Relaxed surfaces of Ag8MgAl7O16 (R-3m)

Miller indices refer to the conventional cell with roughly a = 5.8 Å, c = 36.4 Å. A slab's termination, or an adsorbate's site, needn't be the most stable one. Unless it was free, the lattice is the bulk crystal's, which may come from another functional.

A (01-12) slab (16 Ag, 14 Al, 2 Mg and 32 O atoms), relaxed in RPBE with the first 36 atoms held:
64
Lattice="5.951 0 0 0 12.8306 0 0 0 23.0321" pbc="T T F"
O 1.487 2.539 6.026
O 4.465 2.539 6.026
O 1.608 8.873 5.953
O 4.343 8.873 5.953
Ag 1.514 0.423 6.44
Ag 4.437 0.423 6.44
Ag 1.528 6.865 6.417
Ag 4.423 6.865 6.417
Mg 0 9.906 6.538
Al 0 3.481 6.65
Al 2.976 3.477 6.654
Al 2.976 9.887 6.653
O 1.486 4.794 7.035
O 4.465 4.794 7.035
O 1.574 11.216 7.026
O 4.377 11.216 7.026
O 0 3.197 8.472
O 2.976 3.191 8.475
O 2.976 9.568 8.484
O 0 9.612 8.571
Ag 0 1.14 9.043
Ag 2.976 1.114 9.036
Al 1.488 4.345 9.044
Al 4.463 4.345 9.044
Ag 2.976 7.55 9.045
Al 1.488 10.76 9.044
Al 4.463 10.76 9.044
Ag 0 7.576 9.052
O 2.976 11.909 9.517
O 0 5.499 9.614
O 2.976 5.493 9.617
O 0 11.953 9.604
O 1.405 10.263 10.916
O 4.546 10.263 10.916
O 1.489 3.881 10.956
O 4.462 3.881 10.956
Al 0 5.008 11.504
Al 2.976 5.014 11.501
Ag 1.479 8.278 11.531
Ag 4.472 8.278 11.531
Al 0 11.43 11.523
Mg 2.976 11.427 11.543
Ag 1.478 1.823 11.565
Ag 4.473 1.823 11.565
O 1.487 6.186 11.997
O 4.464 6.186 11.997
O 1.4 12.615 12.118
O 4.551 12.615 12.118
O 0 4.595 13.483
O 2.976 4.621 13.476
O 0 10.992 13.589
Al 1.488 5.921 13.834
Al 4.463 5.921 13.834
O 2.976 11.063 13.873
Al 1.486 12.33 13.938
Al 4.465 12.33 13.938
Ag 2.976 2.575 14.098
Ag 0 8.948 14.144
Ag 0 2.509 14.175
Ag 2.976 8.976 14.23
O 2.976 0.537 14.489
O 0 6.842 14.481
O 2.976 6.854 14.475
O 0 0.411 14.632

A (01-12) slab with O added as an adsorbate (16 Ag, 14 Al, 2 Mg and 33 O atoms), relaxed in RPBE with the first 36 atoms held:
65
Lattice="5.951 0 0 0 12.8306 0 0 0 23.0321" pbc="T T F"
O 0 0.393 5.88
O 2.976 0.52 6.02
O 0 6.827 5.976
O 2.976 6.831 5.974
Ag 0 2.49 6.34
Ag 2.976 8.957 6.271
Ag 2.976 2.554 6.421
Ag 0 8.934 6.374
Al 1.488 5.899 6.615
Al 4.463 5.899 6.615
Al 1.488 12.317 6.578
Al 4.463 12.317 6.578
O 2.976 11.049 6.65
O 0 10.984 6.95
O 0 4.578 6.995
O 2.976 4.602 7.008
O 1.489 6.19 8.434
O 4.462 6.19 8.434
O 1.405 12.638 8.394
O 4.546 12.638 8.394
Ag 1.476 1.81 8.993
Ag 4.475 1.81 8.993
Al 0 5.035 9.005
Al 2.976 5.035 9.005
Ag 1.476 8.261 9.017
Ag 4.475 8.261 9.017
Al 0 11.45 9.005
Mg 2.976 11.45 9.005
O 1.489 3.881 9.576
O 4.462 3.881 9.576
O 1.405 10.263 9.617
O 4.546 10.263 9.617
O 0 5.499 10.918
O 2.976 5.493 10.916
O 0 11.953 10.928
O 2.976 11.909 11.015
Al 1.485 4.365 11.449
Ag 2.977 1.098 11.5
Ag 5.948 1.124 11.499
Al 4.463 4.375 11.46
Ag 2.962 7.534 11.549
Al 1.477 10.777 11.496
Al 4.477 10.775 11.478
Ag 0 7.571 11.556
O 2.979 3.191 11.955
O 5.942 3.198 11.959
O 0.005 9.639 12.006
O 2.957 9.592 12.037
O 1.48 4.748 13.404
O 4.459 4.797 13.435
O 1.577 11.239 13.445
O 4.388 11.295 13.495
Al 2.973 3.458 13.791
Al 5.949 3.463 13.795
Al 3.04 10.05 13.855
Mg 5.898 10.025 14.009
Ag 1.508 0.434 14.082
Ag 4.445 0.482 14.097
Ag 4.407 6.872 14.092
O 1.484 2.539 14.448
Ag 1.494 6.585 14.43
O 4.463 2.569 14.462
O 4.312 8.902 14.503
O 1.621 9.413 15.021
O 1.632 8.178 15.706

A (01-12) slab with O added as an adsorbate (16 Ag, 14 Al, 2 Mg and 33 O atoms), relaxed in RPBE with the first 36 atoms held:
65
Lattice="5.951 0 0 0 12.8306 0 0 0 23.0321" pbc="T T F"
O 0 0.393 5.88
O 2.976 0.52 6.02
O 0 6.827 5.976
O 2.976 6.831 5.974
Ag 0 2.49 6.34
Ag 2.976 8.957 6.271
Ag 2.976 2.554 6.421
Ag 0 8.934 6.374
Al 1.488 5.899 6.615
Al 4.463 5.899 6.615
Al 1.488 12.317 6.578
Al 4.463 12.317 6.578
O 2.976 11.049 6.65
O 0 10.984 6.95
O 0 4.578 6.995
O 2.976 4.602 7.008
O 1.489 6.19 8.434
O 4.462 6.19 8.434
O 1.405 12.638 8.394
O 4.546 12.638 8.394
Ag 1.476 1.81 8.993
Ag 4.475 1.81 8.993
Al 0 5.035 9.005
Al 2.976 5.035 9.005
Ag 1.476 8.261 9.017
Ag 4.475 8.261 9.017
Al 0 11.45 9.005
Mg 2.976 11.45 9.005
O 1.489 3.881 9.576
O 4.462 3.881 9.576
O 1.405 10.263 9.617
O 4.546 10.263 9.617
O 0 5.499 10.918
O 2.976 5.493 10.916
O 0 11.953 10.928
O 2.976 11.909 11.015
Ag 2.974 1.101 11.507
Ag 5.949 1.127 11.505
Al 1.487 4.365 11.458
Al 4.462 4.368 11.459
Ag 2.992 7.546 11.526
Ag 0 7.57 11.527
Al 1.476 10.78 11.468
Al 4.475 10.771 11.492
O 2.973 3.195 11.962
O 5.949 3.206 11.966
O 0.008 9.631 11.982
O 2.992 9.601 12.04
O 1.484 4.782 13.42
O 4.458 4.78 13.442
O 4.394 11.176 13.465
O 1.538 11.297 13.5
Al 2.978 3.464 13.8
Al 5.942 3.469 13.804
Al 2.893 10.108 13.86
Ag 1.528 6.822 13.986
Mg 0.045 9.991 13.974
Ag 4.448 0.407 14.102
Ag 1.495 0.492 14.123
Ag 4.458 6.808 14.243
O 4.462 2.533 14.44
O 1.653 8.813 14.395
O 1.483 2.584 14.478
O 4.743 8.793 15.114
O 3.653 9.581 15.556

A (01-12) slab with O2H added as an adsorbate (16 Ag, 14 Al, 1 H, 2 Mg and 34 O atoms), relaxed in RPBE with the first 36 atoms held:
67
Lattice="5.951 0 0 0 12.8306 0 0 0 23.0321" pbc="T T F"
O 0 0.393 5.88
O 2.976 0.52 6.02
O 0 6.827 5.976
O 2.976 6.831 5.974
Ag 0 2.49 6.34
Ag 2.976 8.957 6.271
Ag 2.976 2.554 6.421
Ag 0 8.934 6.374
Al 1.488 5.899 6.615
Al 4.463 5.899 6.615
Al 1.488 12.317 6.578
Al 4.463 12.317 6.578
O 2.976 11.049 6.65
O 0 10.984 6.95
O 0 4.578 6.995
O 2.976 4.602 7.008
O 1.489 6.19 8.434
O 4.462 6.19 8.434
O 1.405 12.638 8.394
O 4.546 12.638 8.394
Ag 1.476 1.81 8.993
Ag 4.475 1.81 8.993
Al 0 5.035 9.005
Al 2.976 5.035 9.005
Ag 1.476 8.261 9.017
Ag 4.475 8.261 9.017
Al 0 11.45 9.005
Mg 2.976 11.45 9.005
O 1.489 3.881 9.576
O 4.462 3.881 9.576
O 1.405 10.263 9.617
O 4.546 10.263 9.617
O 0 5.499 10.918
O 2.976 5.493 10.916
O 0 11.953 10.928
O 2.976 11.909 11.015
Ag 0 1.128 11.506
Ag 2.974 1.103 11.51
Al 1.487 4.369 11.453
Al 4.462 4.367 11.451
Ag 2.977 7.561 11.539
Ag 5.947 7.576 11.515
Al 1.481 10.783 11.477
Al 4.476 10.793 11.488
O 2.975 3.197 11.97
O 5.949 3.207 11.972
O 0.009 9.633 12.008
O 2.967 9.613 12.125
O 1.485 4.791 13.412
O 4.461 4.786 13.422
O 4.423 11.31 13.414
O 1.546 11.315 13.493
Al 2.976 3.48 13.804
Al 5.949 3.485 13.807
Al 2.978 10.247 13.926
Mg 0.004 10.106 13.957
Ag 1.495 0.514 14.132
Ag 4.458 0.498 14.107
Ag 1.475 6.811 14.059
Ag 4.431 6.787 14.132
O 1.485 2.606 14.495
O 4.464 2.593 14.488
O 4.376 8.891 14.591
O 1.542 8.898 14.659
H 1.755 8.962 15.607
O 3.262 10.49 15.859
O 4.333 9.583 15.982

A (01-12) slab with O2H added as an adsorbate (16 Ag, 14 Al, 1 H, 2 Mg and 34 O atoms), relaxed in RPBE with the first 36 atoms held:
67
Lattice="5.951 0 0 0 12.8306 0 0 0 23.0321" pbc="T T F"
O 0 0.393 5.88
O 2.976 0.52 6.02
O 0 6.827 5.976
O 2.976 6.831 5.974
Ag 0 2.49 6.34
Ag 2.976 8.957 6.271
Ag 2.976 2.554 6.421
Ag 0 8.934 6.374
Al 1.488 5.899 6.615
Al 4.463 5.899 6.615
Al 1.488 12.317 6.578
Al 4.463 12.317 6.578
O 2.976 11.049 6.65
O 0 10.984 6.95
O 0 4.578 6.995
O 2.976 4.602 7.008
O 1.489 6.19 8.434
O 4.462 6.19 8.434
O 1.405 12.638 8.394
O 4.546 12.638 8.394
Ag 1.476 1.81 8.993
Ag 4.475 1.81 8.993
Al 0 5.035 9.005
Al 2.976 5.035 9.005
Ag 1.476 8.261 9.017
Ag 4.475 8.261 9.017
Al 0 11.45 9.005
Mg 2.976 11.45 9.005
O 1.489 3.881 9.576
O 4.462 3.881 9.576
O 1.405 10.263 9.617
O 4.546 10.263 9.617
O 0 5.499 10.918
O 2.976 5.493 10.916
O 0 11.953 10.928
O 2.976 11.909 11.015
Ag 0.003 1.13 11.506
Ag 2.974 1.105 11.508
Al 1.487 4.365 11.454
Al 4.465 4.376 11.464
Ag 2.968 7.536 11.516
Ag 0.003 7.576 11.528
Al 1.477 10.772 11.48
Al 4.481 10.795 11.478
O 2.978 3.199 11.964
O 5.949 3.207 11.967
O 0.008 9.641 12.015
O 2.965 9.589 12.036
O 1.487 4.775 13.426
O 4.465 4.811 13.425
O 4.387 11.296 13.442
O 1.579 11.223 13.552
Al 0.001 3.486 13.803
Al 2.978 3.482 13.8
Al 3.022 10.055 13.826
Mg 5.895 10.04 14.003
Ag 1.514 0.452 14.124
Ag 4.451 0.491 14.088
Ag 1.484 6.779 14.144
Ag 4.436 6.905 14.066
O 1.488 2.562 14.455
O 4.467 2.586 14.469
O 1.561 8.869 14.657
O 4.288 8.994 14.684
H 3.638 8.634 16.029
O 1.892 9.267 16.166
O 2.833 8.382 16.657

A (01-12) slab with O2H added as an adsorbate (16 Ag, 14 Al, 1 H, 2 Mg and 34 O atoms), relaxed in RPBE with the first 36 atoms held:
67
Lattice="5.951 0 0 0 12.8306 0 0 0 23.0321" pbc="T T F"
O 0 0.393 5.88
O 2.976 0.52 6.02
O 0 6.827 5.976
O 2.976 6.831 5.974
Ag 0 2.49 6.34
Ag 2.976 8.957 6.271
Ag 2.976 2.554 6.421
Ag 0 8.934 6.374
Al 1.488 5.899 6.615
Al 4.463 5.899 6.615
Al 1.488 12.317 6.578
Al 4.463 12.317 6.578
O 2.976 11.049 6.65
O 0 10.984 6.95
O 0 4.578 6.995
O 2.976 4.602 7.008
O 1.489 6.19 8.434
O 4.462 6.19 8.434
O 1.405 12.638 8.394
O 4.546 12.638 8.394
Ag 1.476 1.81 8.993
Ag 4.475 1.81 8.993
Al 0 5.035 9.005
Al 2.976 5.035 9.005
Ag 1.476 8.261 9.017
Ag 4.475 8.261 9.017
Al 0 11.45 9.005
Mg 2.976 11.45 9.005
O 1.489 3.881 9.576
O 4.462 3.881 9.576
O 1.405 10.263 9.617
O 4.546 10.263 9.617
O 0 5.499 10.918
O 2.976 5.493 10.916
O 0 11.953 10.928
O 2.976 11.909 11.015
Ag 0 1.126 11.505
Ag 2.974 1.1 11.505
Al 1.484 4.363 11.453
Al 4.464 4.376 11.463
Ag 2.973 7.534 11.503
Ag 5.945 7.586 11.527
Al 1.475 10.769 11.496
Al 4.486 10.786 11.49
O 2.977 3.195 11.957
O 5.944 3.202 11.961
O 0.01 9.641 12.03
O 2.963 9.58 12.009
O 1.481 4.766 13.422
O 4.46 4.801 13.433
O 4.384 11.284 13.436
O 1.598 11.206 13.508
Al 2.975 3.471 13.793
Al 5.947 3.474 13.798
Al 3.037 10.004 13.81
Ag 1.516 0.427 14.104
Ag 4.439 0.472 14.077
Ag 1.469 6.801 14.069
Ag 4.405 6.892 14.083
Mg 5.904 10.05 14.084
O 1.485 2.544 14.438
O 4.463 2.567 14.457
O 4.294 8.93 14.588
O 1.592 8.899 14.72
H 1.81 8.841 15.665
O 5.81 11.045 16.282
O 0.582 10.638 17.233
